Relaxed structures from a DFT study of a neutral C atom on As's site in clean GaAs(001)-c(4×4)β

They can include metastable forms and reference structures, such as a clean host or a free molecule. Learned potentials proposed many of the starting structures, and made any amorphous part.

A slab (As61CGa48H12, net moment 1 μB), relaxed in r2SCAN+rVV10 with the first 28 atoms held:
122
Lattice="11.2954 0 0 0 11.2954 0 0 0 32.5" pbc="T T F"
H 3.413 0.589 6
H 9.061 0.589 6
H 5.058 2.235 6
H 10.706 2.235 6
H 0.589 3.413 6
H 6.237 3.413 6
H 3.413 6.237 6
H 9.061 6.237 6
H 5.058 7.882 6
H 10.706 7.882 6
H 0.589 9.061 6
H 6.237 9.061 6
As 4.236 1.412 6.994
As 9.883 1.412 6.994
As 1.412 4.236 6.994
As 7.06 4.236 6.994
As 4.236 7.06 6.994
As 9.883 7.06 6.994
As 1.412 9.883 6.994
As 7.06 9.883 6.994
Ga 0 0 8.406
Ga 5.648 0 8.406
Ga 2.824 2.824 8.406
Ga 8.472 2.824 8.406
Ga 0 5.648 8.406
Ga 5.648 5.648 8.406
Ga 2.824 8.472 8.406
Ga 8.472 8.472 8.406
As 1.423 1.373 9.816
As 7.07 1.373 9.82
As 4.197 4.246 9.821
As 9.845 4.247 9.814
As 1.423 7.021 9.82
As 7.071 7.021 9.813
As 4.197 9.895 9.814
As 9.845 9.895 9.822
Ga 5.61 2.785 11.203
Ga 11.257 2.786 11.193
Ga 5.61 8.434 11.189
Ga 11.259 8.433 11.203
Ga 2.749 5.573 11.27
Ga 8.397 5.574 11.256
Ga 2.75 11.22 11.259
Ga 8.396 11.222 11.27
As 4.188 1.36 12.621
As 9.84 1.374 12.621
As 4.198 7.019 12.618
As 9.833 7.009 12.619
As 1.338 4.166 12.665
As 6.997 4.177 12.662
As 1.353 9.818 12.666
As 6.987 9.811 12.662
Ga 11.24 11.257 14.049
Ga 2.772 2.755 14.05
Ga 8.431 2.777 14.055
Ga 5.594 5.611 14.054
Ga 11.222 5.596 14.056
Ga 2.794 8.414 14.055
Ga 8.42 8.403 14.051
Ga 5.58 11.238 14.056
As 7.008 1.357 15.441
As 4.179 4.186 15.44
As 1.364 7.002 15.441
As 9.825 9.832 15.439
As 1.36 1.353 15.477
As 9.823 4.189 15.496
As 7.011 7.005 15.489
As 4.183 9.829 15.496
Ga 5.585 2.764 16.84
Ga 2.758 5.579 16.849
Ga 11.255 8.43 16.836
Ga 8.424 11.25 16.845
Ga 11.243 2.765 16.899
Ga 8.412 5.601 16.924
Ga 5.607 8.418 16.915
Ga 2.759 11.237 16.908
As 9.832 1.32 18.292
As 4.177 1.387 18.284
As 6.981 4.139 18.285
As 1.384 4.174 18.292
As 4.142 6.984 18.279
As 9.882 7.037 18.284
As 1.317 9.829 18.299
As 7.034 9.879 18.291
Ga 2.751 2.748 19.747
Ga 8.408 2.725 19.685
Ga 5.516 5.519 19.668
Ga 11.287 5.604 19.692
Ga 2.728 8.405 19.685
Ga 8.522 8.519 19.673
Ga 5.601 11.29 19.692
Ga 11.238 11.241 19.768
As 7.023 7.022 20.836
As 9.905 4.1 21.012
As 4.099 9.905 21.013
As 1.349 1.348 21.175
As 6.996 1.375 21.185
As 4.136 4.137 21.219
As 1.376 6.995 21.185
As 9.87 9.87 21.29
Ga 5.596 8.439 22.15
Ga 8.437 5.594 22.151
Ga 11.238 2.776 22.607
Ga 2.775 11.236 22.608
Ga 8.503 0.139 22.683
Ga 5.461 2.617 22.662
Ga 2.617 5.46 22.663
Ga 0.14 8.504 22.682
As 6.938 4.512 23.743
As 4.513 6.938 23.742
As 9.673 6.926 23.756
As 6.926 9.673 23.757
As 4.084 1.272 24.2
As 9.828 1.548 24.207
As 1.272 4.084 24.2
As 1.548 9.827 24.209
C 6.264 6.264 24.336
As 7.559 7.558 25.046
As 8.725 3.499 25.261
As 10.625 5.224 25.265
As 3.5 8.724 25.261
As 5.224 10.625 25.265

A slab (As61CGa48H12, net moment 1 μB), relaxed in r2SCAN+rVV10 with the first 28 atoms held:
122
Lattice="11.2954 0 0 0 11.2954 0 0 0 32.5" pbc="T T F"
H 3.413 0.589 6
H 9.061 0.589 6
H 5.058 2.235 6
H 10.706 2.235 6
H 0.589 3.413 6
H 6.237 3.413 6
H 3.413 6.237 6
H 9.061 6.237 6
H 5.058 7.882 6
H 10.706 7.882 6
H 0.589 9.061 6
H 6.237 9.061 6
As 4.236 1.412 6.994
As 9.883 1.412 6.994
As 1.412 4.236 6.994
As 7.06 4.236 6.994
As 4.236 7.06 6.994
As 9.883 7.06 6.994
As 1.412 9.883 6.994
As 7.06 9.883 6.994
Ga 0 0 8.406
Ga 5.648 0 8.406
Ga 2.824 2.824 8.406
Ga 8.472 2.824 8.406
Ga 0 5.648 8.406
Ga 5.648 5.648 8.406
Ga 2.824 8.472 8.406
Ga 8.472 8.472 8.406
As 1.423 1.373 9.816
As 7.071 1.373 9.819
As 4.197 4.246 9.822
As 9.845 4.247 9.813
As 1.423 7.02 9.819
As 7.07 7.021 9.813
As 4.197 9.894 9.814
As 9.845 9.895 9.822
Ga 5.611 2.783 11.203
Ga 11.256 2.787 11.193
Ga 5.609 8.434 11.191
Ga 11.259 8.432 11.203
Ga 2.747 5.574 11.27
Ga 8.397 5.574 11.255
Ga 2.75 11.22 11.259
Ga 8.396 11.224 11.27
As 4.189 1.359 12.621
As 9.839 1.376 12.622
As 4.195 7.02 12.619
As 9.834 7.009 12.618
As 1.337 4.167 12.666
As 7.001 4.173 12.661
As 1.353 9.818 12.665
As 6.987 9.813 12.663
Ga 2.774 2.755 14.048
Ga 5.594 5.606 14.047
Ga 8.422 8.405 14.048
Ga 11.239 11.257 14.045
Ga 8.435 2.778 14.062
Ga 11.219 5.596 14.059
Ga 2.791 8.415 14.06
Ga 5.578 11.238 14.06
As 7.008 1.358 15.444
As 4.182 4.184 15.438
As 1.359 7.001 15.445
As 9.828 9.834 15.438
As 1.361 1.353 15.471
As 9.826 4.19 15.508
As 7.011 7.002 15.474
As 4.18 9.83 15.502
Ga 5.584 2.763 16.845
Ga 2.76 5.578 16.844
Ga 11.251 8.431 16.841
Ga 8.425 11.249 16.844
Ga 11.259 2.764 16.905
Ga 8.403 5.61 16.922
Ga 5.608 8.404 16.906
Ga 2.752 11.243 16.91
As 9.837 1.321 18.288
As 4.17 1.391 18.29
As 1.407 4.172 18.3
As 6.972 4.152 18.286
As 4.142 6.977 18.276
As 9.864 7.047 18.288
As 1.321 9.824 18.304
As 7.035 9.861 18.276
Ga 8.423 2.751 19.666
Ga 5.489 5.503 19.685
Ga 11.283 5.606 19.664
Ga 2.742 8.403 19.689
Ga 8.509 8.527 19.698
Ga 5.585 11.253 19.661
Ga 2.782 2.767 19.784
Ga 11.232 11.231 19.765
As 6.978 7.03 20.843
As 9.915 4.125 21.002
As 4.117 9.886 21.035
As 6.994 1.353 21.096
As 1.359 1.334 21.161
As 1.366 6.991 21.157
As 4.16 4.145 21.307
As 9.859 9.886 21.314
Ga 8.415 5.631 22.122
Ga 5.587 8.409 22.223
Ga 11.27 2.766 22.58
Ga 2.776 11.233 22.606
Ga 8.485 0.215 22.659
Ga 5.535 2.539 22.653
Ga 2.539 5.465 22.692
Ga 0.156 8.498 22.664
As 7.219 4.23 23.712
As 9.679 6.93 23.734
As 6.939 9.719 23.747
As 4.341 7.022 23.772
As 4.104 1.263 24.19
As 9.661 1.781 24.219
As 1.223 4.057 24.234
As 1.476 9.888 24.196
C 8.938 3.591 24.346
As 10.236 4.884 25.089
As 6.182 6.073 25.202
As 7.919 7.922 25.184
As 3.405 8.775 25.283
As 5.214 10.622 25.276

A slab (As61CGa48H12, net moment 1 μB), relaxed in r2SCAN+rVV10 with the first 28 atoms held:
122
Lattice="11.2954 0 0 0 11.2954 0 0 0 32.5" pbc="T T F"
H 3.413 0.589 6
H 9.061 0.589 6
H 5.058 2.235 6
H 10.706 2.235 6
H 0.589 3.413 6
H 6.237 3.413 6
H 3.413 6.237 6
H 9.061 6.237 6
H 5.058 7.882 6
H 10.706 7.882 6
H 0.589 9.061 6
H 6.237 9.061 6
As 4.236 1.412 6.994
As 9.883 1.412 6.994
As 1.412 4.236 6.994
As 7.06 4.236 6.994
As 4.236 7.06 6.994
As 9.883 7.06 6.994
As 1.412 9.883 6.994
As 7.06 9.883 6.994
Ga 0 0 8.406
Ga 5.648 0 8.406
Ga 2.824 2.824 8.406
Ga 8.472 2.824 8.406
Ga 0 5.648 8.406
Ga 5.648 5.648 8.406
Ga 2.824 8.472 8.406
Ga 8.472 8.472 8.406
As 1.423 1.373 9.816
As 7.071 1.374 9.819
As 4.198 4.246 9.822
As 9.844 4.247 9.814
As 1.423 7.021 9.819
As 7.071 7.02 9.814
As 4.196 9.895 9.814
As 9.846 9.894 9.822
Ga 5.613 2.787 11.204
Ga 11.256 2.786 11.192
Ga 5.61 8.434 11.189
Ga 11.26 8.433 11.204
Ga 2.747 5.574 11.268
Ga 8.395 5.571 11.258
Ga 2.75 11.219 11.261
Ga 8.396 11.222 11.268
As 4.191 1.361 12.619
As 9.839 1.374 12.62
As 4.195 7.02 12.616
As 9.833 7.008 12.617
As 1.337 4.167 12.663
As 6.999 4.175 12.672
As 1.352 9.818 12.669
As 6.988 9.812 12.66
Ga 2.775 2.757 14.043
Ga 8.42 8.402 14.046
Ga 11.237 11.258 14.049
Ga 8.437 2.771 14.064
Ga 5.588 5.614 14.055
Ga 11.22 5.595 14.056
Ga 2.793 8.413 14.06
Ga 5.583 11.241 14.054
As 7.011 1.35 15.449
As 4.174 4.187 15.441
As 1.361 6.998 15.443
As 9.823 9.83 15.438
As 1.364 1.358 15.469
As 9.831 4.187 15.503
As 7.007 7.011 15.482
As 4.186 9.834 15.493
Ga 5.589 2.769 16.837
Ga 11.25 8.426 16.835
Ga 11.27 2.773 16.907
Ga 2.747 5.572 16.856
Ga 8.397 5.597 16.912
Ga 5.613 8.43 16.915
Ga 2.758 11.242 16.9
Ga 8.423 11.235 16.856
As 9.851 1.314 18.272
As 4.174 1.395 18.278
As 6.974 4.143 18.285
As 1.397 4.175 18.334
As 4.146 6.987 18.259
As 9.859 7.031 18.267
As 1.325 9.826 18.287
As 7.033 9.873 18.322
Ga 5.588 0.016 19.695
Ga 8.434 2.724 19.654
Ga 5.498 5.531 19.666
Ga 11.235 5.599 19.691
Ga 2.733 8.395 19.668
Ga 8.508 8.477 19.697
Ga 2.804 2.755 19.788
Ga 11.249 11.237 19.751
As 7.026 6.964 20.877
As 9.857 4.115 21.026
As 4.126 9.88 21.008
As 1.342 7.003 21.133
As 1.345 1.362 21.165
As 7 1.402 21.162
As 4.173 4.171 21.279
As 9.872 9.86 21.258
Ga 5.591 8.377 22.169
Ga 8.264 5.429 22.28
Ga 8.512 0.143 22.618
Ga 11.187 2.76 22.59
Ga 2.534 5.484 22.64
Ga 2.728 11.197 22.554
Ga 5.94 3.077 22.666
Ga 0.136 8.498 22.652
C 7.158 4.422 23.607
As 9.68 6.884 23.668
As 4.349 6.961 23.681
As 7.002 9.606 23.717
As 4.48 1.131 23.814
As 9.743 1.552 24.172
As 1.21 4.083 24.174
As 1.511 9.864 24.208
As 6.244 5.728 24.882
As 8.434 3.535 24.95
As 7.885 7.732 25.132
As 10.493 5.153 25.204
As 3.468 8.715 25.228
As 5.269 10.569 25.197

A slab (As61CGa48H12, net moment 1 μB), relaxed in r2SCAN+rVV10 with the first 28 atoms held:
122
Lattice="11.2954 0 0 0 11.2954 0 0 0 32.5" pbc="T T F"
H 3.413 0.589 6
H 9.061 0.589 6
H 5.058 2.235 6
H 10.706 2.235 6
H 0.589 3.413 6
H 6.237 3.413 6
H 3.413 6.237 6
H 9.061 6.237 6
H 5.058 7.882 6
H 10.706 7.882 6
H 0.589 9.061 6
H 6.237 9.061 6
As 4.236 1.412 6.994
As 9.883 1.412 6.994
As 1.412 4.236 6.994
As 7.06 4.236 6.994
As 4.236 7.06 6.994
As 9.883 7.06 6.994
As 1.412 9.883 6.994
As 7.06 9.883 6.994
Ga 0 0 8.406
Ga 5.648 0 8.406
Ga 2.824 2.824 8.406
Ga 8.472 2.824 8.406
Ga 0 5.648 8.406
Ga 5.648 5.648 8.406
Ga 2.824 8.472 8.406
Ga 8.472 8.472 8.406
As 1.423 1.373 9.816
As 7.071 1.373 9.819
As 4.197 4.246 9.822
As 9.845 4.247 9.814
As 1.423 7.021 9.819
As 7.071 7.021 9.814
As 4.197 9.895 9.814
As 9.845 9.894 9.822
Ga 5.61 2.782 11.203
Ga 11.257 2.787 11.193
Ga 5.61 8.434 11.19
Ga 11.259 8.433 11.203
Ga 2.747 5.574 11.269
Ga 8.397 5.573 11.258
Ga 2.751 11.221 11.26
Ga 8.397 11.223 11.269
As 4.191 1.357 12.625
As 9.84 1.375 12.621
As 4.195 7.021 12.617
As 9.834 7.01 12.619
As 1.338 4.168 12.665
As 6.997 4.172 12.662
As 1.353 9.82 12.665
As 6.988 9.812 12.661
Ga 2.772 2.756 14.048
Ga 5.589 5.607 14.047
Ga 8.42 8.405 14.049
Ga 11.241 11.259 14.048
Ga 8.432 2.773 14.058
Ga 11.222 5.597 14.059
Ga 2.792 8.418 14.057
Ga 5.584 11.235 14.064
As 4.177 4.185 15.44
As 1.362 7.007 15.444
As 9.827 9.835 15.439
As 1.361 1.357 15.476
As 7.013 1.355 15.45
As 9.821 4.189 15.497
As 7.008 7 15.474
As 4.185 9.825 15.502
Ga 5.586 2.766 16.841
Ga 2.756 5.581 16.848
Ga 11.251 8.433 16.84
Ga 11.247 2.769 16.9
Ga 8.402 5.603 16.915
Ga 5.606 8.396 16.912
Ga 2.766 11.249 16.907
Ga 8.432 11.246 16.855
As 9.84 1.327 18.299
As 4.181 1.398 18.291
As 6.975 4.149 18.287
As 1.375 4.193 18.295
As 4.155 6.954 18.291
As 9.863 7.035 18.277
As 1.33 9.831 18.289
As 7.037 9.85 18.279
Ga 8.411 2.748 19.679
Ga 2.763 2.79 19.745
Ga 5.508 5.486 19.717
Ga 11.253 5.608 19.694
Ga 2.739 8.394 19.666
Ga 8.504 8.492 19.688
Ga 5.608 11.261 19.663
Ga 11.265 11.249 19.76
As 7.007 6.998 20.89
As 9.879 4.122 21.042
As 4.111 9.888 20.991
As 7.002 1.355 21.131
As 1.373 1.386 21.152
As 1.353 7.014 21.154
As 9.875 9.87 21.247
As 4.132 4.117 21.307
Ga 8.374 5.56 22.239
Ga 5.595 8.439 22.188
Ga 2.836 0.026 22.58
Ga 8.531 0.154 22.621
Ga 5.361 2.389 22.649
Ga 11.242 2.777 22.595
Ga 0.162 8.558 22.647
Ga 2.562 5.512 22.667
C 4.437 0.823 23.477
As 9.688 6.954 23.74
As 4.287 7.128 23.748
As 6.97 9.739 23.71
As 6.987 4.253 23.763
As 9.91 1.456 24.178
As 1.248 4.112 24.192
As 1.468 10.016 24.16
As 5.088 11.004 24.872
As 6.073 6.126 25.187
As 7.891 7.931 25.188
As 3.441 8.979 25.204
As 8.779 3.381 25.263
As 10.605 5.218 25.27

A slab (As61CGa48H12, net moment 1 μB), relaxed in r2SCAN+rVV10 with the first 28 atoms held:
122
Lattice="11.2954 0 0 0 11.2954 0 0 0 32.5" pbc="T T F"
H 3.413 0.589 6
H 9.061 0.589 6
H 5.058 2.235 6
H 10.706 2.235 6
H 0.589 3.413 6
H 6.237 3.413 6
H 3.413 6.237 6
H 9.061 6.237 6
H 5.058 7.882 6
H 10.706 7.882 6
H 0.589 9.061 6
H 6.237 9.061 6
As 4.236 1.412 6.994
As 9.883 1.412 6.994
As 1.412 4.236 6.994
As 7.06 4.236 6.994
As 4.236 7.06 6.994
As 9.883 7.06 6.994
As 1.412 9.883 6.994
As 7.06 9.883 6.994
Ga 0 0 8.406
Ga 5.648 0 8.406
Ga 2.824 2.824 8.406
Ga 8.472 2.824 8.406
Ga 0 5.648 8.406
Ga 5.648 5.648 8.406
Ga 2.824 8.472 8.406
Ga 8.472 8.472 8.406
As 1.422 1.375 9.815
As 7.071 1.373 9.818
As 4.197 4.245 9.826
As 9.846 4.246 9.812
As 1.423 7.021 9.818
As 7.069 7.022 9.813
As 4.197 9.894 9.812
As 9.846 9.894 9.823
Ga 5.615 2.782 11.208
Ga 11.259 2.789 11.193
Ga 5.609 8.435 11.191
Ga 11.262 8.433 11.205
Ga 2.747 5.579 11.273
Ga 8.399 5.574 11.255
Ga 2.753 11.224 11.258
Ga 8.398 11.225 11.269
As 4.194 1.355 12.625
As 9.842 1.378 12.62
As 4.194 7.026 12.621
As 9.835 7.008 12.617
As 1.334 4.172 12.667
As 7.006 4.174 12.664
As 1.358 9.821 12.663
As 6.987 9.813 12.659
Ga 2.781 2.765 14.043
Ga 5.591 5.608 14.046
Ga 8.419 8.402 14.043
Ga 11.245 11.262 14.042
Ga 8.446 2.78 14.067
Ga 11.213 5.595 14.068
Ga 2.796 8.429 14.068
Ga 5.58 11.229 14.068
As 7.011 1.359 15.437
As 4.184 4.19 15.439
As 1.365 7.003 15.437
As 9.828 9.833 15.424
As 1.371 1.362 15.46
As 9.823 4.192 15.526
As 7.009 7.001 15.469
As 4.189 9.827 15.526
Ga 5.597 2.767 16.843
Ga 11.251 8.431 16.823
Ga 8.426 11.246 16.831
Ga 11.288 2.774 16.908
Ga 2.76 5.59 16.851
Ga 8.368 5.6 16.938
Ga 5.607 8.371 16.93
Ga 2.771 11.28 16.916
As 9.839 1.332 18.251
As 4.171 1.448 18.307
As 1.448 4.164 18.314
As 6.916 4.175 18.325
As 4.179 6.913 18.318
As 9.862 7.03 18.259
As 1.335 9.832 18.258
As 7.031 9.858 18.267
Ga 5.606 0.002 19.634
Ga 8.402 2.746 19.622
Ga 11.294 5.604 19.633
Ga 2.746 8.39 19.622
Ga 8.49 8.486 19.66
Ga 11.262 11.259 19.697
Ga 2.971 2.962 19.894
Ga 5.281 5.282 19.872
As 6.943 6.937 20.786
As 1.408 1.407 21.039
As 9.908 4.11 20.965
As 4.117 9.899 20.963
As 6.955 1.431 21.092
C 4.133 4.128 21.121
As 1.439 6.941 21.092
As 9.881 9.875 21.207
Ga 8.423 5.602 22.117
Ga 5.608 8.419 22.12
Ga 5.257 2.847 22.256
Ga 2.835 5.232 22.265
Ga 11.275 2.741 22.499
Ga 2.733 11.264 22.49
Ga 8.491 0.186 22.561
Ga 0.187 8.474 22.556
As 7.022 4.326 23.619
As 4.334 7.006 23.616
As 9.739 6.956 23.639
As 6.978 9.726 23.639
As 4.12 1.347 23.942
As 1.377 4.09 23.972
As 9.912 1.461 24.09
As 1.469 9.892 24.084
As 8.818 3.415 25.102
As 10.738 5.195 25.073
As 6.146 6.137 25.072
As 7.963 7.949 25.088
As 3.423 8.803 25.094
As 5.204 10.723 25.063

A slab (As61CGa48H12, net moment 0.9 μB), relaxed in r2SCAN+rVV10 with the first 28 atoms held:
122
Lattice="11.2954 0 0 0 11.2954 0 0 0 32.5" pbc="T T F"
H 3.413 0.589 6
H 9.061 0.589 6
H 5.058 2.235 6
H 10.706 2.235 6
H 0.589 3.413 6
H 6.237 3.413 6
H 3.413 6.237 6
H 9.061 6.237 6
H 5.058 7.882 6
H 10.706 7.882 6
H 0.589 9.061 6
H 6.237 9.061 6
As 4.236 1.412 6.994
As 9.883 1.412 6.994
As 1.412 4.236 6.994
As 7.06 4.236 6.994
As 4.236 7.06 6.994
As 9.883 7.06 6.994
As 1.412 9.883 6.994
As 7.06 9.883 6.994
Ga 0 0 8.406
Ga 5.648 0 8.406
Ga 2.824 2.824 8.406
Ga 8.472 2.824 8.406
Ga 0 5.648 8.406
Ga 5.648 5.648 8.406
Ga 2.824 8.472 8.406
Ga 8.472 8.472 8.406
As 1.422 1.374 9.815
As 7.07 1.375 9.816
As 4.198 4.245 9.818
As 9.845 4.246 9.82
As 1.421 7.022 9.817
As 7.07 7.022 9.814
As 4.197 9.894 9.816
As 9.847 9.893 9.819
Ga 5.615 2.788 11.202
Ga 11.262 2.786 11.201
Ga 5.613 8.435 11.195
Ga 11.26 8.434 11.203
Ga 2.75 5.576 11.264
Ga 8.398 5.581 11.265
Ga 2.752 11.226 11.263
Ga 8.402 11.228 11.264
As 4.195 1.368 12.62
As 9.843 1.37 12.623
As 4.195 7.018 12.615
As 9.836 7.02 12.625
As 1.348 4.171 12.665
As 6.993 4.178 12.666
As 1.351 9.819 12.663
As 6.995 9.819 12.657
Ga 2.79 2.767 14.058
Ga 8.442 2.782 14.055
Ga 5.581 5.609 14.06
Ga 11.224 5.596 14.055
Ga 2.791 8.415 14.053
Ga 8.427 8.425 14.06
Ga 5.59 11.246 14.052
Ga 11.238 11.247 14.058
As 7.018 1.362 15.439
As 1.363 7.003 15.44
As 1.367 1.359 15.455
As 4.179 4.195 15.479
As 9.827 4.194 15.489
As 7.008 7.012 15.461
As 4.188 9.833 15.475
As 9.825 9.842 15.479
Ga 5.626 2.775 16.86
Ga 11.262 2.764 16.887
Ga 2.726 5.585 16.886
Ga 8.398 5.616 16.903
Ga 5.609 8.417 16.89
Ga 11.25 8.399 16.86
Ga 2.769 11.246 16.879
Ga 8.429 11.29 16.886
As 4.184 1.394 18.254
As 9.832 1.396 18.315
As 7.04 4.144 18.304
As 1.33 4.188 18.322
As 4.158 6.992 18.269
As 9.876 6.979 18.297
As 1.331 9.837 18.26
As 7.028 9.862 18.275
Ga 5.534 5.51 19.646
Ga 8.513 8.483 19.646
Ga 5.62 0.009 19.654
Ga 2.76 2.762 19.704
Ga 2.718 8.399 19.653
Ga 11.255 11.264 19.704
Ga 8.645 2.975 19.815
Ga 11.043 5.377 19.815
C 9.838 4.182 20.904
As 7.071 6.949 20.862
As 7.071 1.433 21.048
As 1.292 6.95 21.047
As 4.094 9.927 20.992
As 1.291 1.434 21.105
As 4.152 4.142 21.196
As 9.879 9.869 21.195
Ga 8.64 5.379 21.946
Ga 5.609 8.411 22.106
Ga 10.97 3.053 22.158
Ga 8.507 0.15 22.545
Ga 2.57 5.51 22.546
Ga 2.71 0.014 22.554
Ga 5.525 2.568 22.561
Ga 0.157 8.495 22.561
As 7.127 4.293 23.569
As 9.727 6.891 23.568
As 4.315 7.053 23.641
As 6.965 9.703 23.644
As 9.964 1.576 23.889
As 1.151 4.053 23.895
As 4.129 1.273 24.116
As 1.45 9.891 24.116
As 6.151 6.058 25.015
As 7.962 7.867 25.015
As 8.818 3.359 25.118
As 10.661 5.203 25.119
As 3.399 8.788 25.161
As 5.23 10.619 25.163

A slab (As61CGa48H12, net moment 1 μB), relaxed in r2SCAN+rVV10 with the first 28 atoms held:
122
Lattice="11.2954 0 0 0 11.2954 0 0 0 32.5" pbc="T T F"
H 3.413 0.589 6
H 9.061 0.589 6
H 5.058 2.235 6
H 10.706 2.235 6
H 0.589 3.413 6
H 6.237 3.413 6
H 3.413 6.237 6
H 9.061 6.237 6
H 5.058 7.882 6
H 10.706 7.882 6
H 0.589 9.061 6
H 6.237 9.061 6
As 4.236 1.412 6.994
As 9.883 1.412 6.994
As 1.412 4.236 6.994
As 7.06 4.236 6.994
As 4.236 7.06 6.994
As 9.883 7.06 6.994
As 1.412 9.883 6.994
As 7.06 9.883 6.994
Ga 0 0 8.406
Ga 5.648 0 8.406
Ga 2.824 2.824 8.406
Ga 8.472 2.824 8.406
Ga 0 5.648 8.406
Ga 5.648 5.648 8.406
Ga 2.824 8.472 8.406
Ga 8.472 8.472 8.406
As 1.422 1.374 9.814
As 7.07 1.374 9.824
As 4.197 4.246 9.82
As 9.845 4.245 9.813
As 1.422 7.021 9.821
As 7.069 7.022 9.812
As 4.198 9.894 9.813
As 9.846 9.894 9.82
Ga 5.608 2.789 11.208
Ga 11.257 2.786 11.193
Ga 5.613 8.436 11.191
Ga 11.259 8.436 11.205
Ga 2.751 5.574 11.27
Ga 8.398 5.575 11.255
Ga 2.753 11.225 11.257
Ga 8.402 11.221 11.273
As 4.185 1.365 12.625
As 9.848 1.372 12.625
As 4.2 7.021 12.616
As 9.832 7.011 12.616
As 1.339 4.166 12.662
As 6.997 4.182 12.664
As 1.356 9.824 12.662
As 6.993 9.809 12.664
Ga 2.797 8.422 14.05
Ga 2.763 2.756 14.06
Ga 8.43 2.772 14.052
Ga 5.598 5.623 14.059
Ga 11.221 5.595 14.05
Ga 8.42 8.395 14.06
Ga 5.588 11.246 14.052
Ga 11.255 11.262 14.06
As 7.012 1.358 15.442
As 4.181 4.191 15.433
As 1.364 7.005 15.426
As 9.831 9.833 15.434
As 1.365 1.357 15.507
As 9.822 4.187 15.483
As 7.012 7.005 15.509
As 4.191 9.836 15.483
Ga 5.58 2.77 16.839
Ga 2.757 5.589 16.834
Ga 11.259 8.428 16.826
Ga 8.437 11.248 16.847
Ga 11.215 2.767 16.915
Ga 8.403 5.566 16.93
Ga 5.613 8.45 16.923
Ga 2.805 11.248 16.924
As 4.248 1.368 18.315
As 9.775 1.352 18.314
As 6.992 4.095 18.309
As 1.387 4.179 18.268
As 4.155 6.992 18.256
As 9.866 7.025 18.254
As 1.335 9.832 18.269
As 7.024 9.918 18.309
Ga 5.502 5.494 19.634
Ga 8.514 8.522 19.633
Ga 2.791 2.767 19.695
Ga 11.249 5.58 19.653
Ga 2.765 8.43 19.657
Ga 11.23 11.246 19.696
Ga 5.841 0.192 19.831
Ga 8.186 2.535 19.83
As 7.011 7.006 20.815
As 9.837 4.048 20.938
As 4.188 9.965 20.937
C 7.015 1.36 21.008
As 1.359 1.362 21.084
As 1.362 7.002 21.111
As 4.21 4.083 21.2
As 9.809 9.93 21.198
Ga 8.434 5.581 22.123
Ga 5.585 8.431 22.126
Ga 8.285 0.392 22.239
Ga 5.75 2.341 22.237
Ga 11.215 2.755 22.507
Ga 2.795 11.262 22.496
Ga 2.603 5.441 22.575
Ga 0.109 8.558 22.569
As 7.06 4.26 23.609
As 6.971 9.745 23.609
As 4.3 7.043 23.651
As 9.719 6.956 23.654
As 4.292 1.271 23.939
As 9.742 1.429 23.955
As 1.249 4.067 24.1
As 1.482 9.929 24.082
As 6.111 6.071 25.047
As 7.907 7.931 25.049
As 8.791 3.385 25.121
As 5.231 10.619 25.111
As 10.637 5.211 25.162
As 3.382 8.793 25.152
